Relaxed point defects in Ti7VN8 (Fm-3m)

Each is one defect in a periodic cell, named by the atoms that it adds and removes. Nearby atoms may have rearranged, and its site needn't be the most stable one. Unless it was free, the lattice is the bulk crystal's, which may come from another functional.

One N vacancy (N47Ti42V6), relaxed in PBEsol:
95
Lattice="8.3749 -4.1874 4.1874 8.3749 4.1874 -4.1874 -4.1874 4.1874 8.3749" pbc="T T T"
Ti 4.185 2.089 -2.089
N 6.28 2.094 -2.094
Ti 8.375 2.096 -2.096
N 10.468 2.104 -2.104
Ti 6.283 4.184 -2.092
N 8.379 4.19 -2.106
V 4.295 0.008 -0.008
N 6.302 -0.002 0.002
Ti 8.372 0.005 -0.005
N 10.461 0.003 -0.003
V 12.529 -0.016 0.016
N 14.634 0.004 -0.004
Ti 16.674 -0.005 0.005
N 4.167 2.074 0.002
Ti 6.262 2.087 -0.004
N 8.37 2.107 0.001
Ti 10.472 2.09 -0.006
N 12.57 2.085 -0.004
Ti 4.18 4.176 0.002
N 6.298 4.183 0
V 8.419 4.203 -0.033
Ti 6.28 6.278 0.004
Ti 4.184 -2.088 2.088
N 6.279 -2.093 2.093
Ti 8.372 -2.096 2.096
N 10.466 -2.102 2.102
N 4.17 -0.003 2.064
Ti 6.267 0.006 2.094
N 8.373 -0.004 2.104
Ti 10.48 -0.007 2.081
N 12.568 0.002 2.095
N 2.093 2.087 2.085
Ti 4.186 2.079 2.09
N 6.28 2.098 2.092
Ti 8.373 2.093 2.102
N 10.468 2.091 2.09
Ti 12.561 2.104 2.089
Ti 2.093 4.183 2.097
N 4.183 4.188 2.095
Ti 6.27 4.193 2.099
N 8.373 4.191 2.075
N 6.28 6.29 2.1
Ti 2.088 0.003 2.176
Ti 6.297 -2.082 4.192
N 8.382 -2.109 4.183
Ti 10.457 -2.012 4.188
N 2.102 -0.005 4.193
Ti 4.183 0.002 4.167
N 6.281 0.01 4.19
V 8.37 -0.034 4.205
N 10.454 0.006 4.182
N -0.004 2.093 4.187
Ti 2.083 2.088 4.182
N 4.185 2.113 4.184
Ti 6.28 2.105 4.188
N 8.377 2.084 4.186
Ti 10.478 2.092 4.185
N 12.566 2.088 4.19
Ti -0.008 4.185 4.199
N 2.111 4.187 4.192
V 4.232 4.221 4.172
N 6.289 4.182 4.192
Ti 8.371 4.208 4.186
N 10.469 4.185 4.177
Ti 6.276 6.199 4.184
Ti 2.096 6.28 4.191
N 4.191 6.293 4.185
N 6.281 -2.094 6.284
Ti 8.372 -2.096 6.269
Ti 2.093 0 6.27
N 4.19 0.001 6.29
Ti 6.291 0.002 6.282
N 8.378 -0.003 6.287
Ti -0.001 2.098 6.296
N 2.092 2.096 6.277
Ti 4.186 2.086 6.282
N 6.281 2.097 6.284
Ti 8.374 2.098 6.271
N 10.469 2.09 6.282
Ti 12.559 2.106 6.283
N -0.021 4.186 6.301
Ti 2.075 4.191 6.288
N 4.182 4.187 6.267
Ti 6.285 4.193 6.285
N 8.383 4.192 6.29
Ti 10.484 4.183 6.27
V 4.182 -0.017 8.409
N 6.266 0.005 8.369
N -0.018 2.123 8.378
Ti 2.08 2.094 8.369
N 4.186 2.084 8.379
Ti 6.293 2.106 8.382
N 8.381 2.093 8.373
Ti 6.269 0 10.387
N 4.195 0.004 10.484
